Relaxed structures: P21 HfZrO4(001) [ferroelectric hafnia (100)] on R-3m GeSb2Te4(0001)

3 cells of HfZrO4(001) on 5 of GeSb2Te4(0001), with [110] along [10-10]; the film is strained by +3.3% and −0.6% in the plane and −0.7% along its normal. The learned potential PET-MAD placed the film on the substrate, for up to three pairs of terminations. DFT then relaxed up to 6 Å on each side of the interface, with the rest of the substrate held and the rest of the film rigid, and the same atoms of each slab alone.

The interface (10 Ge, 24 Hf, 96 O, 20 Sb, 40 Te and 24 Zr atoms), relaxed in r2SCAN+rVV10:
214
Lattice="0 7.3783 0 -10.6496 -3.6891 0 0 0 60.48" pbc="T T F"
Te -10.648 -1.229 6.568
Te -6.388 -1.229 6.568
Te -8.518 2.46 6.568
Te -4.258 2.46 6.568
Te -2.128 6.149 6.568
Sb -8.514 -2.457 8.268
Sb -10.644 1.232 8.268
Sb -6.384 1.232 8.268
Sb -2.124 1.232 8.268
Sb -4.254 4.921 8.268
Te -10.648 -3.687 10.278
Te -8.518 0.002 10.278
Te -4.259 0.002 10.278
Te -6.389 3.692 10.278
Te -2.129 3.692 10.278
Ge -6.39 -1.23 11.934
Ge -8.52 2.459 11.934
Ge -4.26 2.459 11.934
Ge 0 2.459 11.934
Ge -2.13 6.149 11.934
Te -8.52 -2.459 13.623
Te -6.39 1.23 13.623
Te -2.13 1.23 13.623
Te -4.26 4.919 13.623
Te 0 4.919 13.623
Sb -8.52 0 15.632
Sb -4.26 0 15.632
Sb 0 0 15.632
Sb -6.39 3.689 15.632
Sb -2.13 3.689 15.632
Te -6.39 -1.23 17.332
Te -8.52 2.459 17.332
Te -4.26 2.459 17.332
Te 0 2.459 17.332
Te -2.13 6.149 17.332
Te -8.52 -2.459 20.287
Te -6.39 1.23 20.287
Te -2.13 1.23 20.287
Te -4.26 4.919 20.287
Te 0 4.919 20.287
Sb -8.52 0 21.987
Sb -4.26 0 21.987
Sb 0 0 21.987
Sb -6.39 3.689 21.987
Sb -2.13 3.689 21.987
Te -6.39 -1.23 23.996
Te -8.52 2.459 23.996
Te -4.26 2.459 23.996
Te 0 2.459 23.996
Te -2.13 6.149 23.996
Ge -8.52 -2.459 25.684
Ge -6.39 1.23 25.684
Ge -2.13 1.23 25.684
Ge -4.26 4.919 25.684
Ge 0 4.919 25.684
Te -8.528 0.006 27.338
Te -4.272 -0.003 27.385
Te -10.646 3.666 27.373
Te -6.385 3.7 27.359
Te -2.133 3.713 27.351
Sb -8.548 2.489 29.35
Sb -2.124 6.167 29.333
Sb -10.644 -1.219 29.4
Sb -6.368 -1.196 29.367
Sb -4.273 2.487 29.425
Te -10.63 1.215 31.028
Te -8.578 -2.47 31.081
Te -6.342 1.244 31.089
Te -2.119 1.27 31.089
Te -4.301 4.956 31.056
O -7.407 -0.673 33.586
O -3.853 3.014 33.586
O -0.305 6.745 33.588
O -3.78 -0.521 33.776
O -0.235 3.133 33.783
O -7.334 3.155 33.777
Hf -5.669 -0.614 34.524
Hf -9.219 3.083 34.531
Hf -2.122 3.053 34.533
Hf -9.118 -0.621 34.691
Hf -2.02 -0.609 34.691
Hf -5.568 3.07 34.685
O -8.861 1.294 35.348
O -5.301 4.983 35.348
O -1.763 1.29 35.386
O -2.002 4.834 35.545
O -9.094 -2.542 35.576
O -5.551 1.147 35.562
O -7.309 -0.681 36.142
O -3.762 3.005 36.143
O -0.211 6.696 36.144
O -10.477 -0.525 36.473
O -3.381 -0.526 36.471
O -6.925 3.167 36.469
Zr -7.315 1.169 37.068
Zr -0.217 1.165 37.078
Zr -3.768 4.856 37.066
Zr -7.36 -2.412 37.328
Zr -3.807 1.275 37.327
Zr -0.257 4.963 37.325
O -5.457 -1.843 37.958
O -9.007 1.847 37.958
O -1.908 1.846 37.967
O -5.675 1.354 38.35
O -2.124 5.043 38.346
O -9.224 -2.333 38.356
O -7.467 -0.458 38.679
O -3.918 3.231 38.68
O -0.367 6.92 38.68
O -3.654 0.014 39.119
O -7.204 3.703 39.119
O -0.104 3.703 39.119
Hf -5.615 -0.56 39.675
Hf -9.165 3.129 39.675
Hf -2.065 3.129 39.675
Hf -9.061 -0.696 39.997
Hf -5.511 2.993 39.997
Hf -1.961 6.682 39.997
O -8.541 1.365 40.525
O -1.441 1.365 40.525
O -4.991 5.054 40.525
O -8.996 -2.589 41.017
O -5.446 1.101 41.017
O -1.896 4.79 41.017
O -7.224 -0.741 41.222
O -3.674 2.948 41.222
O -0.124 6.637 41.222
O -10.289 -0.479 41.727
O -3.189 -0.479 41.727
O -6.739 3.21 41.727
Zr -7.296 1.151 42.268
Zr -0.196 1.151 42.268
Zr -3.746 4.84 42.268
Zr -7.391 -2.412 42.583
Zr -3.841 1.277 42.583
Zr -0.291 4.966 42.583
O -5.43 -1.79 43.148
O -8.979 1.899 43.148
O -1.88 1.899 43.148
O -9.241 -2.319 43.654
O -5.691 1.37 43.654
O -2.142 5.059 43.654
O -7.473 -0.469 43.839
O -3.923 3.22 43.839
O -0.373 6.909 43.839
O -3.653 0.013 44.328
O -7.203 3.702 44.328
O -0.103 3.702 44.328
Hf -5.614 -0.561 44.884
Hf -9.164 3.128 44.884
Hf -2.064 3.128 44.884
Hf -9.06 -0.697 45.207
Hf -5.51 2.992 45.207
Hf -1.961 6.682 45.207
O -8.54 1.364 45.734
O -1.44 1.364 45.734
O -4.99 5.053 45.734
O -8.995 -2.59 46.226
O -5.445 1.1 46.226
O -1.895 4.789 46.226
O -7.223 -0.742 46.431
O -3.673 2.947 46.431
O -0.123 6.636 46.431
O -10.288 -0.48 46.936
O -3.188 -0.48 46.936
O -6.738 3.209 46.936
Zr -7.295 1.15 47.477
Zr -0.195 1.15 47.477
Zr -3.745 4.839 47.477
Zr -7.39 -2.413 47.792
Zr -3.84 1.276 47.792
Zr -0.29 4.966 47.792
O -5.429 -1.791 48.357
O -8.979 1.898 48.357
O -1.879 1.898 48.357
O -9.223 -2.316 48.8
O -5.673 1.373 48.8
O -2.123 5.062 48.8
O -7.456 -0.462 49.142
O -3.906 3.227 49.142
O -0.356 6.917 49.142
O -3.667 -0.057 49.512
O -7.216 3.632 49.512
O -0.117 3.632 49.512
Hf -5.586 -0.546 50.129
Hf -9.135 3.143 50.129
Hf -2.036 3.143 50.129
Hf -9.072 -0.657 50.423
Hf -1.972 -0.657 50.423
Hf -5.522 3.032 50.423
O -8.792 1.353 51.04
O -1.692 1.353 51.04
O -5.242 5.042 51.04
O -9.022 -2.524 51.309
O -5.472 1.165 51.309
O -1.922 4.854 51.309
O -7.295 -0.642 51.88
O -3.745 3.047 51.88
O -0.195 6.737 51.88
O -10.534 -0.56 52.119
O -3.434 -0.56 52.119
O -6.984 3.129 52.119
Zr -7.26 1.244 52.825
Zr -0.16 1.243 52.825
Zr -3.71 4.933 52.825
Zr -7.33 -2.435 52.909
Zr -3.78 1.254 52.909
Zr -0.23 4.943 52.909
O -9.028 1.33 53.762
O -1.928 1.33 53.762
O -5.478 5.019 53.762
O -9.056 -2.487 53.897
O -5.506 1.202 53.897
O -1.956 4.891 53.897

The strained slab of P21 HfZrO4(001) [ferroelectric hafnia (100)] alone (24 Hf, 96 O and 24 Zr atoms), relaxed in r2SCAN+rVV10:
144
Lattice="0 7.3783 0 -10.6496 -3.6891 0 0 0 33.6" pbc="T T F"
O -7.389 -0.662 6.646
O -3.839 3.027 6.646
O -0.289 6.716 6.646
O -3.785 -0.551 6.831
O -7.335 3.138 6.831
O -0.235 3.139 6.831
Hf -5.664 -0.622 7.604
Hf -9.214 3.067 7.604
Hf -2.115 3.067 7.604
Hf -9.114 -0.618 7.74
Hf -2.014 -0.618 7.74
Hf -5.564 3.071 7.74
O -8.867 1.283 8.431
O -1.767 1.283 8.431
O -5.317 4.972 8.431
O -9.1 -2.537 8.619
O -5.55 1.152 8.619
O -2 4.841 8.619
O -7.307 -0.683 9.21
O -3.757 3.006 9.21
O -0.208 6.695 9.21
O -10.491 -0.528 9.527
O -3.392 -0.528 9.527
O -6.942 3.161 9.527
Zr -7.306 1.165 10.135
Zr -0.207 1.165 10.135
Zr -3.756 4.854 10.135
Zr -7.344 -2.416 10.389
Zr -3.794 1.274 10.389
Zr -0.244 4.963 10.389
O -5.447 -1.846 11.029
O -8.997 1.843 11.029
O -1.897 1.843 11.028
O -9.211 -2.334 11.412
O -5.661 1.355 11.412
O -2.111 5.044 11.412
O -7.453 -0.457 11.748
O -3.903 3.232 11.748
O -0.353 6.921 11.748
O -3.64 0.013 12.185
O -7.19 3.702 12.185
O -0.09 3.702 12.185
Hf -5.601 -0.561 12.74
Hf -9.151 3.128 12.74
Hf -2.051 3.128 12.74
Hf -9.047 -0.697 13.063
Hf -5.497 2.992 13.063
Hf -1.947 6.681 13.063
O -8.527 1.363 13.59
O -1.427 1.363 13.59
O -4.977 5.053 13.59
O -8.982 -2.59 14.083
O -5.432 1.099 14.083
O -1.882 4.788 14.083
O -7.21 -0.742 14.287
O -3.66 2.947 14.287
O -0.11 6.636 14.287
O -10.275 -0.48 14.792
O -3.175 -0.48 14.792
O -6.725 3.209 14.792
Zr -7.281 1.149 15.333
Zr -0.182 1.149 15.333
Zr -3.732 4.838 15.333
Zr -7.377 -2.413 15.648
Zr -3.827 1.276 15.648
Zr -0.277 4.965 15.648
O -5.415 -1.792 16.213
O -8.965 1.898 16.213
O -1.865 1.898 16.213
O -9.227 -2.32 16.719
O -5.677 1.369 16.719
O -2.128 5.058 16.719
O -7.459 -0.47 16.905
O -3.909 3.219 16.905
O -0.359 6.908 16.905
O -3.639 0.012 17.394
O -7.189 3.701 17.394
O -0.089 3.701 17.394
Hf -5.6 -0.562 17.95
Hf -9.15 3.127 17.95
Hf -2.05 3.127 17.95
Hf -9.046 -0.698 18.272
Hf -5.496 2.991 18.272
Hf -1.946 6.68 18.272
O -8.526 1.363 18.799
O -1.426 1.363 18.799
O -4.976 5.052 18.799
O -8.981 -2.591 19.292
O -5.431 1.098 19.292
O -1.881 4.788 19.292
O -7.209 -0.743 19.496
O -3.659 2.946 19.496
O -0.109 6.635 19.496
O -10.274 -0.481 20.001
O -3.174 -0.481 20.001
O -6.724 3.208 20.001
Zr -7.281 1.149 20.542
Zr -0.181 1.149 20.542
Zr -3.731 4.838 20.542
Zr -7.376 -2.414 20.857
Zr -3.826 1.275 20.857
Zr -0.276 4.964 20.857
O -5.415 -1.792 21.422
O -8.964 1.897 21.422
O -1.865 1.897 21.422
O -9.209 -2.318 21.865
O -5.659 1.371 21.865
O -2.109 5.061 21.865
O -7.442 -0.463 22.207
O -3.892 3.226 22.207
O -0.342 6.915 22.207
O -3.652 -0.058 22.577
O -7.202 3.631 22.577
O -0.103 3.631 22.577
Hf -5.571 -0.547 23.194
Hf -9.121 3.142 23.194
Hf -2.021 3.142 23.194
Hf -9.058 -0.658 23.488
Hf -1.958 -0.658 23.488
Hf -5.508 3.031 23.488
O -8.778 1.352 24.106
O -1.678 1.352 24.106
O -5.228 5.041 24.106
O -9.008 -2.526 24.374
O -5.458 1.164 24.374
O -1.908 4.853 24.374
O -7.28 -0.643 24.945
O -3.731 3.046 24.945
O -0.181 6.735 24.945
O -10.52 -0.561 25.185
O -3.42 -0.561 25.185
O -6.97 3.128 25.185
Zr -7.245 1.242 25.891
Zr -0.146 1.242 25.891
Zr -3.696 4.931 25.891
Zr -7.316 -2.436 25.975
Zr -3.766 1.253 25.975
Zr -0.216 4.942 25.975
O -9.014 1.329 26.827
O -1.914 1.329 26.827
O -5.464 5.018 26.827
O -9.042 -2.488 26.962
O -5.492 1.201 26.962
O -1.942 4.89 26.962

The interface (10 Ge, 24 Hf, 96 O, 20 Sb, 40 Te and 24 Zr atoms), relaxed in r2SCAN+rVV10:
214
Lattice="0 7.3783 0 -10.6496 -3.6891 0 0 0 60.48" pbc="T T F"
Te -10.648 -1.229 6.665
Te -6.388 -1.229 6.665
Te -8.518 2.46 6.665
Te -4.258 2.46 6.665
Te -2.128 6.149 6.665
Sb -8.514 -2.457 8.364
Sb -10.644 1.232 8.364
Sb -6.384 1.232 8.364
Sb -2.124 1.232 8.364
Sb -4.254 4.921 8.364
Te -10.648 -3.687 10.374
Te -8.518 0.002 10.374
Te -4.259 0.002 10.374
Te -6.389 3.692 10.374
Te -2.129 3.692 10.374
Ge -6.39 -1.23 12.031
Ge -8.52 2.459 12.031
Ge -4.26 2.459 12.031
Ge 0 2.459 12.031
Ge -2.13 6.149 12.031
Te -8.52 -2.459 13.72
Te -6.39 1.23 13.72
Te -2.13 1.23 13.72
Te -4.26 4.919 13.72
Te 0 4.919 13.72
Sb -8.52 0 15.728
Sb -4.26 0 15.728
Sb 0 0 15.728
Sb -6.39 3.689 15.728
Sb -2.13 3.689 15.728
Te -6.39 -1.23 17.428
Te -8.52 2.459 17.428
Te -4.26 2.459 17.428
Te 0 2.459 17.428
Te -2.13 6.149 17.428
Te -8.52 -2.459 20.384
Te -6.39 1.23 20.384
Te -2.13 1.23 20.384
Te -4.26 4.919 20.384
Te 0 4.919 20.384
Sb -8.52 0 22.084
Sb -4.26 0 22.084
Sb 0 0 22.084
Sb -6.39 3.689 22.084
Sb -2.13 3.689 22.084
Te -6.39 -1.23 24.092
Te -8.52 2.459 24.092
Te -4.26 2.459 24.092
Te 0 2.459 24.092
Te -2.13 6.149 24.092
Ge -8.52 -2.459 25.781
Ge -6.39 1.23 25.781
Ge -2.13 1.23 25.781
Ge -4.26 4.919 25.781
Ge 0 4.919 25.781
Te -8.517 -0.021 27.441
Te -4.247 0.01 27.448
Te -0.017 0.01 27.444
Te -6.389 3.678 27.438
Te -2.143 3.687 27.475
Sb -6.403 -1.165 29.453
Sb -10.619 -1.14 29.456
Sb -8.524 2.506 29.46
Sb -4.299 2.552 29.463
Sb -2.124 6.23 29.485
Te -8.477 -2.465 31.105
Te -2.139 1.291 31.116
Te -6.478 1.226 31.15
Te -10.642 1.276 31.173
Te -4.244 4.963 31.172
O -9.095 -0.694 33.513
O -5.555 3.033 33.523
O -2.01 6.584 33.518
O -5.355 -0.543 33.717
O -8.925 3.079 33.722
O -1.804 3.078 33.728
Zr -1.95 1.039 34.367
Zr -9.044 1.1 34.394
Zr -5.458 4.842 34.381
Zr -9.031 -2.484 34.598
Zr -5.502 1.254 34.608
Zr -1.935 4.851 34.614
O -7.16 -2.083 35.276
O -3.619 1.6 35.274
O -0.073 5.273 35.316
O -7.379 1.217 35.542
O -0.268 1.178 35.479
O -3.817 4.901 35.552
O -9.134 -0.624 36.077
O -2.04 -0.58 36.077
O -5.581 3.072 36.087
O -5.374 -0.183 36.409
O -8.92 3.52 36.411
O -1.825 3.494 36.427
Hf -7.308 -0.639 37.013
Hf -3.762 3.045 37.023
Hf -0.213 6.749 37.005
Hf -3.663 -0.709 37.323
Hf -7.211 2.981 37.325
Hf -0.107 3 37.332
O -10.284 1.301 37.889
O -3.197 1.29 37.89
O -6.736 4.983 37.882
O -7.158 1.06 38.272
O -0.063 1.07 38.258
O -3.608 4.748 38.276
O -8.915 -0.779 38.626
O -5.369 2.91 38.627
O -1.813 6.597 38.62
O -4.884 -0.532 39.071
O -8.434 3.158 39.071
O -1.334 3.157 39.071
Zr -8.99 1.098 39.612
Zr -1.89 1.098 39.612
Zr -5.44 4.787 39.612
Zr -9.085 -2.465 39.928
Zr -5.535 1.225 39.928
Zr -1.985 4.914 39.928
O -7.124 -1.843 40.492
O -3.574 1.846 40.492
O -0.024 5.535 40.492
O -7.386 1.318 40.999
O -0.286 1.318 40.999
O -3.836 5.007 40.999
O -9.168 -0.522 41.184
O -2.068 -0.522 41.184
O -5.618 3.167 41.184
O -5.348 -0.04 41.673
O -8.897 3.65 41.673
O -1.798 3.65 41.673
Hf -7.309 -0.614 42.229
Hf -3.759 3.076 42.229
Hf -0.209 6.765 42.229
Hf -3.655 -0.749 42.551
Hf -7.205 2.94 42.551
Hf -0.105 2.94 42.551
O -10.235 1.311 43.078
O -3.135 1.311 43.078
O -6.685 5 43.078
O -7.14 1.047 43.571
O -0.04 1.047 43.571
O -3.59 4.736 43.571
O -8.918 -0.795 43.775
O -5.368 2.895 43.775
O -1.818 6.584 43.775
O -4.883 -0.533 44.28
O -8.433 3.157 44.28
O -1.333 3.157 44.28
Zr -8.989 1.097 44.821
Zr -1.89 1.097 44.821
Zr -5.439 4.786 44.821
Zr -9.084 -2.465 45.137
Zr -5.535 1.224 45.137
Zr -1.985 4.913 45.137
O -7.123 -1.844 45.702
O -3.573 1.845 45.702
O -0.023 5.535 45.702
O -7.385 1.317 46.208
O -0.285 1.317 46.208
O -3.835 5.006 46.208
O -9.167 -0.523 46.393
O -2.067 -0.522 46.393
O -5.617 3.167 46.393
O -5.347 -0.04 46.882
O -8.896 3.649 46.882
O -1.797 3.649 46.882
Hf -7.308 -0.614 47.438
Hf -3.758 3.075 47.438
Hf -0.208 6.764 47.438
Hf -3.654 -0.75 47.76
Hf -7.204 2.939 47.76
Hf -0.104 2.939 47.76
O -10.234 1.31 48.288
O -3.134 1.31 48.288
O -6.684 5 48.288
O -7.125 1.056 48.716
O -0.025 1.056 48.716
O -3.575 4.745 48.716
O -8.931 -0.782 49.087
O -5.381 2.907 49.087
O -1.832 6.597 49.087
O -4.921 -0.57 49.486
O -8.471 3.119 49.486
O -1.371 3.119 49.486
Zr -8.996 1.141 50.056
Zr -1.896 1.141 50.056
Zr -5.446 4.83 50.056
Zr -9.088 -2.503 50.347
Zr -5.538 1.186 50.347
Zr -1.988 4.875 50.347
O -7.159 -2.046 50.996
O -3.609 1.643 50.996
O -0.059 5.332 50.996
O -7.344 1.061 51.27
O -0.244 1.061 51.27
O -3.794 4.75 51.27
O -9.171 -0.705 51.91
O -2.072 -0.705 51.91
O -5.622 2.984 51.91
O -5.366 -0.372 52.103
O -8.916 3.317 52.103
O -1.816 3.317 52.103
Hf -7.259 -0.645 52.772
Hf -3.709 3.044 52.772
Hf -0.159 6.733 52.772
Hf -3.699 -0.716 53.059
Hf -7.249 2.973 53.059
Hf -0.15 2.973 53.059
O -7.173 -2.457 53.704
O -3.623 1.232 53.704
O -0.073 4.921 53.704
O -7.309 1.12 53.851
O -0.21 1.12 53.851
O -3.76 4.809 53.851

The strained slab of P21 HfZrO4(001) [ferroelectric hafnia (100)] alone (24 Hf, 96 O and 24 Zr atoms), relaxed in r2SCAN+rVV10:
144
Lattice="0 7.3783 0 -10.6496 -3.6891 0 0 0 33.6" pbc="T T F"
O -1.852 6.626 6.613
O -8.778 0.522 6.699
O -9.256 -3.174 6.778
O -5.453 -0.695 6.773
O -6.457 2.889 6.891
O -0.912 2.889 6.998
Zr -9.434 -1.257 7.424
Zr -8.662 2.385 7.549
Zr -1.786 0.929 7.642
Zr -5.733 4.734 7.594
Zr -5.578 0.989 7.734
Zr -1.698 4.881 7.691
O -3.634 1.626 8.134
O -3.707 4.607 8.149
O -10.564 1.94 8.325
O -7.354 -1.791 8.353
O -7.246 1.323 8.929
O -0.321 1.278 8.999
O -2.06 -0.701 9.182
O -9.235 -0.466 9.28
O -5.567 3.388 9.266
O -5.317 -0.296 9.471
O -8.814 3.322 9.502
O -1.743 3.669 9.515
Hf -3.687 3.186 9.988
Hf -7.371 -0.637 10.132
Hf -0.127 6.733 10.138
Hf -3.633 -0.594 10.529
Hf -7.136 2.919 10.542
Hf -0.127 2.902 10.529
O -3.135 1.392 10.909
O -10.316 1.305 11.071
O -6.765 5.014 11.052
O -3.617 4.792 11.307
O -7.107 1.019 11.51
O -0.008 1.01 11.528
O -8.937 -0.77 11.761
O -5.333 2.915 11.776
O -1.861 6.64 11.782
O -4.878 -0.519 12.221
O -8.428 3.17 12.221
O -1.328 3.17 12.221
Zr -8.984 1.11 12.762
Zr -1.885 1.111 12.762
Zr -5.435 4.8 12.762
Zr -9.08 -2.452 13.078
Zr -5.53 1.237 13.078
Zr -1.98 4.926 13.078
O -7.118 -1.83 13.643
O -3.568 1.859 13.643
O -0.019 5.548 13.643
O -7.38 1.33 14.149
O -0.281 1.33 14.149
O -3.831 5.019 14.149
O -9.162 -0.509 14.334
O -2.062 -0.509 14.334
O -5.612 3.18 14.334
O -5.342 -0.027 14.823
O -8.892 3.662 14.823
O -1.792 3.662 14.823
Hf -7.303 -0.601 15.379
Hf -3.753 3.088 15.379
Hf -0.204 6.777 15.379
Hf -3.649 -0.737 15.701
Hf -7.199 2.952 15.701
Hf -0.1 2.952 15.701
O -10.229 1.324 16.229
O -3.129 1.324 16.229
O -6.679 5.013 16.229
O -7.134 1.06 16.721
O -0.034 1.06 16.721
O -3.584 4.749 16.721
O -8.912 -0.782 16.925
O -5.362 2.907 16.925
O -1.812 6.596 16.925
O -4.877 -0.52 17.43
O -8.427 3.169 17.43
O -1.327 3.169 17.43
Zr -8.984 1.11 17.971
Zr -1.884 1.11 17.971
Zr -5.434 4.799 17.971
Zr -9.079 -2.453 18.287
Zr -5.529 1.236 18.287
Zr -1.979 4.926 18.287
O -7.117 -1.831 18.852
O -3.568 1.858 18.852
O -0.018 5.547 18.852
O -7.38 1.329 19.358
O -0.28 1.329 19.358
O -3.83 5.019 19.358
O -9.161 -0.51 19.543
O -2.061 -0.51 19.543
O -5.611 3.179 19.543
O -5.341 -0.028 20.032
O -8.891 3.661 20.032
O -1.791 3.661 20.032
Hf -7.302 -0.602 20.588
Hf -3.753 3.087 20.588
Hf -0.203 6.776 20.588
Hf -3.649 -0.738 20.91
Hf -7.199 2.952 20.91
Hf -0.099 2.952 20.91
O -10.228 1.323 21.438
O -3.128 1.323 21.438
O -6.678 5.012 21.438
O -7.119 1.069 21.866
O -0.019 1.069 21.866
O -3.569 4.758 21.866
O -8.926 -0.769 22.237
O -5.376 2.92 22.237
O -1.826 6.609 22.237
O -4.916 -0.557 22.636
O -8.466 3.132 22.636
O -1.366 3.132 22.636
Zr -8.99 1.153 23.206
Zr -1.891 1.153 23.206
Zr -5.441 4.842 23.206
Zr -9.082 -2.49 23.497
Zr -5.532 1.199 23.497
Zr -1.983 4.888 23.497
O -7.153 -2.034 24.146
O -3.603 1.656 24.146
O -0.053 5.345 24.146
O -7.338 1.073 24.42
O -0.238 1.073 24.42
O -3.788 4.762 24.42
O -9.166 -0.692 25.06
O -2.066 -0.692 25.06
O -5.616 2.997 25.06
O -5.36 -0.359 25.253
O -8.91 3.33 25.253
O -1.81 3.33 25.253
Hf -7.253 -0.633 25.922
Hf -3.704 3.056 25.922
Hf -0.154 6.746 25.922
Hf -3.694 -0.703 26.209
Hf -7.244 2.986 26.209
Hf -0.144 2.986 26.209
O -7.167 -2.445 26.855
O -3.618 1.244 26.855
O -0.068 4.934 26.855
O -7.304 1.133 27.001
O -0.204 1.133 27.001
O -3.754 4.822 27.001
